Relaxed structures from a DFT study of a free-standing (100) film of 6 cation layers cut from antipolar orthorhombic (Pbca) HfO2; indexed on a 10.0 × 5.2 × 5.0 Å cell, at +1.5% biaxial strain, bare

They can include metastable forms, forms that only their symmetry keeps from distorting, and reference structures, such as a clean host or a free molecule. Many lattices were held, and may come from another functional. Learned potentials proposed many of the starting structures, and made any amorphous part.

A bulk crystal (HfO2), relaxed in r2SCAN+rVV10 with the lattice of the film's plane held:
{"group": "Pbca", "cell": {"a": 5.117, "b": 9.852, "c": 5.294}, "sites": [["Hf", "8c", 0.2442, 0.6147, 0.9631], ["O", "8c", 0.0023, 0.5241, 0.2628], ["O", "8c", 0.1298, 0.2095, 0.6257]]}

A film (12 Hf and 24 O atoms), relaxed in r2SCAN+rVV10:
36
Lattice="5.1172 0 0 0 5.2936 0 0 0 28" pbc="T T F"
O 2.137 3.511 7.002
O 4.695 4.437 7.003
Hf 3.775 3.012 7.999
Hf 1.217 4.936 7.999
O 2.535 1.214 8.774
O 5.094 1.44 8.775
O 0.045 3.951 9.414
O 2.604 3.996 9.414
Hf 3.863 0.249 10.202
Hf 1.304 2.405 10.202
O 0.657 0.674 11.137
O 3.215 1.979 11.137
O 0.683 3.303 11.949
O 3.241 4.644 11.949
Hf 3.876 2.86 12.873
Hf 1.318 5.088 12.873
O 5.116 1.258 13.758
O 2.558 1.396 13.758
O 2.573 3.905 14.242
O 0.015 4.043 14.242
Hf 3.813 0.213 15.127
Hf 1.255 2.441 15.127
O 1.89 0.657 16.052
O 4.449 1.998 16.051
O 1.916 3.322 16.863
O 4.475 4.626 16.863
Hf 3.827 2.896 17.798
Hf 1.269 5.052 17.798
O 2.528 1.305 18.586
O 5.087 1.35 18.586
O 0.038 3.861 19.226
O 2.597 4.087 19.226
Hf 3.915 0.366 20.001
Hf 1.357 2.29 20.001
O 0.437 0.865 20.998
O 2.995 1.79 20.998

A film (12 Hf and 24 O atoms), relaxed in r2SCAN+rVV10:
36
Lattice="5.1172 0 0 0 5.2936 0 0 0 28" pbc="T T F"
O 2.122 3.501 6.984
O 4.68 4.426 6.984
Hf 3.761 3.001 7.98
Hf 1.202 4.925 7.98
O 2.521 1.204 8.756
O 5.079 1.43 8.756
O 0.03 3.941 9.396
O 2.589 3.986 9.396
Hf 3.848 0.239 10.184
Hf 1.29 2.395 10.184
O 0.643 0.665 11.119
O 3.201 1.969 11.119
O 0.669 3.293 11.93
O 3.227 4.635 11.93
Hf 3.863 2.851 12.855
Hf 1.304 5.078 12.855
O 5.102 1.247 13.742
O 2.544 1.388 13.741
O 2.56 3.897 14.223
O 0.002 4.032 14.223
Hf 3.802 0.205 15.11
Hf 1.243 2.431 15.11
O 1.882 0.65 16.041
O 4.441 1.986 16.041
O 1.915 3.309 16.84
O 4.473 4.621 16.84
Hf 3.821 2.888 17.785
Hf 1.262 5.041 17.785
O 0.06 1.336 18.569
O 2.619 1.301 18.569
O 2.518 3.962 19.225
O 5.076 3.968 19.224
Hf 3.781 0.347 19.996
Hf 1.223 2.29 19.996
O 2.201 0.911 21.016
O 4.759 1.727 21.015

A film (12 Hf and 24 O atoms), relaxed in r2SCAN+rVV10:
36
Lattice="5.1172 0 0 0 5.2936 0 0 0 28.1" pbc="T T F"
O 4.775 3.512 6.996
O 2.216 4.425 6.995
Hf 3.138 3.009 7.991
Hf 0.58 4.929 7.991
O 4.415 1.233 8.741
O 1.856 1.411 8.741
O 1.729 3.932 9.417
O 4.288 4.006 9.417
Hf 3.041 0.259 10.17
Hf 0.483 2.385 10.17
O 1.21 0.756 11.145
O 3.769 1.889 11.145
O 0.594 3.39 11.966
O 3.153 4.548 11.966
Hf 3.877 2.878 12.938
Hf 1.318 5.061 12.938
O 0.039 1.264 13.777
O 2.597 1.38 13.777
O 2.518 3.911 14.323
O 5.076 4.027 14.323
Hf 3.797 0.231 15.162
Hf 1.239 2.414 15.162
O 1.962 0.744 16.134
O 4.521 1.901 16.134
O 1.346 3.403 16.955
O 3.905 4.536 16.955
Hf 4.633 2.906 17.93
Hf 2.074 5.032 17.93
O 0.828 1.286 18.683
O 3.386 1.359 18.683
O 3.259 3.881 19.359
O 0.7 4.058 19.359
Hf 4.535 0.363 20.109
Hf 1.977 2.282 20.109
O 2.899 0.867 21.105
O 0.34 1.779 21.104
